Relaxed structures: Fm-3m Co2FeAl(100) on P4/mmm BaNb4O6(001)

1 cell of Co2FeAl(100) on 1 of BaNb4O6(001), with [01-1] along [100]; the film is strained by +4.8% and +4.8% in the plane and −5.2% along its normal. The learned potential PET-MAD placed the film on the substrate, for up to three pairs of terminations. DFT then relaxed up to 6 Å on each side of the interface, with the rest of the substrate held and the rest of the film rigid, and the same atoms of each slab alone.

The interface (5 Al, 2 Ba, 10 Co, 5 Fe, 8 Nb and 12 O atoms), relaxed in r2SCAN+rVV10:
42
Lattice="4.1809 0 0 0 4.1809 0 0 0 43.2" pbc="T T F"
O 2.086 2.09 7.465
Ba 0.002 0.001 7.573
O 4.18 2.092 9.412
O 2.088 4.18 9.412
Nb 2.091 2.091 9.505
Nb 2.092 0.003 11.545
Nb 4.179 2.088 11.544
O 4.18 4.178 11.519
Nb 2.09 2.09 13.559
O 2.09 0 13.651
O 0 2.09 13.651
Ba 0 0 15.637
O 2.09 2.09 15.637
O 0 2.09 17.641
O 2.09 4.18 17.613
Nb 2.09 2.09 17.725
Nb 4.18 2.09 19.742
Nb 2.091 4.18 19.708
O 0 4.18 19.764
Nb 2.09 2.09 21.828
O 2.089 4.18 21.788
O 0 2.089 21.868
Al 4.18 2.089 23.765
Fe 2.09 4.179 23.778
Co 2.09 2.089 24.99
Co 0 4.179 25.048
Al 2.09 4.179 26.441
Fe 0 2.089 26.463
Co 2.09 2.089 27.768
Co 0 4.179 27.784
Al 0 2.089 29.163
Fe 2.09 4.179 29.163
Co 2.09 2.089 30.5
Co 0 4.179 30.5
Fe 0 2.089 31.837
Al 2.09 4.179 31.837
Co 2.09 2.089 33.174
Co 0 4.179 33.174
Al 0 2.089 34.511
Fe 2.09 4.179 34.511
Co 2.09 2.089 35.848
Co 0 4.179 35.848

The strained slab of Fm-3m Co2FeAl(100) alone (5 Al, 10 Co and 5 Fe atoms), relaxed in r2SCAN+rVV10:
20
Lattice="4.1809 0 0 0 4.1809 0 0 0 25.6" pbc="T T F"
Al 0.004 2.085 6.691
Fe 2.095 4.176 6.765
Co 2.094 2.086 7.949
Co 0.004 4.176 7.95
Fe 0.004 2.085 9.425
Al 2.095 4.176 9.407
Co 2.095 2.085 10.733
Co 0.004 4.176 10.735
Al 0.004 2.085 12.132
Fe 2.095 4.176 12.132
Co 2.095 2.085 13.469
Co 0.004 4.176 13.469
Fe 0.004 2.085 14.805
Al 2.095 4.176 14.805
Co 2.095 2.085 16.142
Co 0.004 4.176 16.142
Al 0.004 2.085 17.479
Fe 2.095 4.176 17.479
Co 2.095 2.085 18.816
Co 0.004 4.176 18.816

The interface (5 Al, 2 Ba, 10 Co, 5 Fe, 8 Nb and 12 O atoms), relaxed in r2SCAN+rVV10:
42
Lattice="4.1809 0 0 0 4.1809 0 0 0 43.2" pbc="T T F"
O 2.086 2.09 7.457
Ba 0.002 0.001 7.565
O 4.18 2.092 9.404
O 2.088 4.18 9.403
Nb 2.091 2.091 9.497
Nb 2.092 0.003 11.537
Nb 4.179 2.088 11.536
O 4.18 4.178 11.511
O 2.09 0 13.643
O 0 2.09 13.643
Nb 2.09 2.09 13.551
Ba 0 0 15.629
O 2.09 2.09 15.629
O 2.091 0 17.615
O 0 2.091 17.615
Nb 2.091 2.091 17.732
Nb 2.091 0.001 19.721
Nb 0.001 2.091 19.721
O 0.001 0.001 19.766
O 2.091 0.001 21.781
O 0.001 2.091 21.781
Nb 2.092 2.092 22.084
Co 2.092 0.002 23.721
Co 0.003 2.091 23.721
Al 0.001 0 25.007
Fe 2.093 2.093 25.027
Co 2.092 0.003 26.373
Co 0.003 2.091 26.373
Fe 0.002 0.001 27.724
Al 2.093 2.093 27.734
Co 2.093 0.002 29.092
Co 0.003 2.093 29.092
Al 0.003 0.002 30.429
Fe 2.093 2.093 30.429
Co 2.093 0.002 31.766
Co 0.003 2.093 31.766
Fe 0.003 0.002 33.103
Al 2.093 2.093 33.103
Co 2.093 0.002 34.44
Co 0.003 2.093 34.44
Al 0.003 0.002 35.777
Fe 2.093 2.093 35.777

The strained slab of Fm-3m Co2FeAl(100) alone (5 Al, 10 Co and 5 Fe atoms), relaxed in r2SCAN+rVV10:
20
Lattice="4.1809 0 0 0 4.1809 0 0 0 25.6" pbc="T T F"
Co 1.846 0 6.66
Co 0.278 2.09 6.733
Fe 2.17 2.09 8.045
Al 4.095 4.18 8.062
Co 2.07 0 9.398
Co 0.029 2.09 9.413
Fe 0.001 0 10.767
Al 2.105 2.09 10.764
Co 2.095 0 12.132
Co 0.004 2.09 12.132
Al 0.004 0 13.469
Fe 2.095 2.09 13.469
Co 2.095 0 14.805
Co 0.004 2.09 14.805
Fe 0.004 0 16.142
Al 2.095 2.09 16.142
Co 2.095 0 17.479
Co 0.004 2.09 17.479
Al 0.004 0 18.816
Fe 2.095 2.09 18.816
